Relaxed point defects in HfZr5C4 (C2/m)

Each is one defect in a periodic cell, named by the atoms that it adds and removes. Nearby atoms may have rearranged, and its site needn't be the most stable one. Unless it was free, the lattice is the bulk crystal's, which may come from another functional.

One interstitial Na atom (C32Hf8NaZr40), relaxed in r2SCAN with the lattice free:
81
Lattice="1.6113 -6.6807 -6.5193 0 -13.3615 0 -14.4255 -26.723 0.0122" pbc="T T T"
Hf -5.603 -31.741 -6.508
Hf -5.597 -28.41 -6.508
Hf -5.597 -21.71 -6.508
C -10.576 -33.406 -5.968
C -10.576 -30.075 -5.968
C -3.324 -18.379 -5.97
C -10.564 -40.095 -5.932
C -10.564 -36.748 -5.932
C -3.34 -25.06 -5.93
C -3.333 -21.726 -5.948
C -3.333 -15.033 -5.948
Zr -8.238 -33.471 -5.626
Zr -8.238 -30.01 -5.626
Zr -1.017 -21.722 -5.557
Zr -1.028 -18.379 -5.573
Zr -1.017 -15.037 -5.557
Zr -8.247 -36.759 -5.509
Zr -8.247 -26.723 -5.509
Zr -1.02 -11.699 -5.545
C -13.208 -41.764 -4.884
C -13.209 -38.421 -4.888
C -13.208 -35.079 -4.884
C -5.987 -30.083 -4.875
C -5.993 -26.73 -4.884
C -5.993 -23.39 -4.884
C -5.987 -20.037 -4.875
C 1.186 -18.379 -4.919
Zr -11.007 -38.421 -4.452
Zr -10.994 -35.055 -4.458
Zr -11.061 -31.741 -4.484
Zr -10.994 -28.427 -4.458
Zr -3.789 -26.723 -4.459
Zr -3.789 -23.397 -4.459
Zr -3.739 -20.071 -4.468
Zr -3.739 -16.687 -4.468
Na -8.201 -31.741 -3.596
Zr -6.404 -28.439 -3.253
Zr -6.405 -25.06 -3.26
Zr -6.404 -21.681 -3.253
Zr 0.768 -16.714 -3.275
Zr 0.789 -13.37 -3.277
Zr 0.789 -10.027 -3.277
Zr 0.768 -6.683 -3.275
Zr -5.853 -18.379 -3.135
Zr -9.044 -26.715 -2.09
Zr -9.044 -23.405 -2.09
Zr -1.876 -18.379 -2.075
Zr -1.84 -15.044 -2.079
Zr -1.845 -11.699 -2.092
Zr -1.84 -8.353 -2.079
Zr -9.129 -29.963 -1.962
Zr -9.129 -20.157 -1.962
C -6.869 -20.03 -1.657
C -6.869 -16.729 -1.657
C 0.364 -11.699 -1.659
C -6.842 -26.73 -1.634
C -6.842 -23.39 -1.634
C 0.36 -15.045 -1.65
C 0.36 -8.352 -1.65
C 0.362 -5.018 -1.649
Zr -11.835 -35.075 -0.983
Zr -11.815 -31.741 -0.974
Zr -11.835 -28.407 -0.983
Zr -11.825 -25.06 -0.983
Zr -4.587 -20.067 -0.958
Zr -4.587 -16.692 -0.958
Zr -4.608 -13.368 -0.984
Zr -4.608 -10.029 -0.984
C -9.507 -31.741 -0.556
C -9.502 -28.374 -0.554
C -9.496 -25.06 -0.593
C -9.502 -21.746 -0.554
C -2.282 -16.709 -0.581
C -2.288 -13.373 -0.604
C -2.288 -10.025 -0.604
C -2.282 -6.688 -0.581
Hf -7.226 -18.379 -0.021
Hf -0.022 -13.372 -0.027
Hf -0.022 -10.025 -0.027
Hf -0.015 -6.685 -0.012
Hf -0.015 -3.351 -0.012
